Relaxed crystal structures

U3Si (I4/mcm), relaxed in r2SCAN:
{"group": "I4/mcm", "cell": {"a": 5.971, "c": 8.541}, "sites": [["U", "4b", 0, -0.5, 0.25], ["U", "8h", 0.2201, 0.7201, 0], ["Si", "4a", 0, 0, 0.25]]}

Pa3Si (I4/mmm), relaxed in r2SCAN:
{"group": "I4/mmm", "cell": {"a": 4.422, "c": 8.88}, "sites": [["Si", "2a", 0, 0, 0], ["Pa", "2b", 0, 0, 0.5], ["Pa", "4d", 0, 0.5, 0.25]]}

Pa3Si (P63/mmc), relaxed in r2SCAN:
{"group": "P6_3/mmc", "cell": {"a": 6.283, "c": 5.1}, "sites": [["Pa", "6h", 0.8274, 0.6548, 0.25], ["Si", "2c", "1/3", "2/3", 0.25]]}

Pa3Si (I4/mmm), relaxed in r2SCAN:
{"group": "I4/mmm", "cell": {"a": 4.433, "c": 17.679}, "sites": [["Pa", "4c", 0, 0.5, 0], ["Pa", "4d", 0, 0.5, 0.25], ["Pa", "4e", 0, 0, 0.3731], ["Si", "4e", 0, 0, 0.1242]]}

Pa3Si (Pm-3m), relaxed in PBEsol:
{"group": "Pm-3m", "cell": {"a": 4.388}, "sites": [["Pa", "3c", 0, 0.5, 0.5], ["Si", "1a", 0, 0, 0]]}
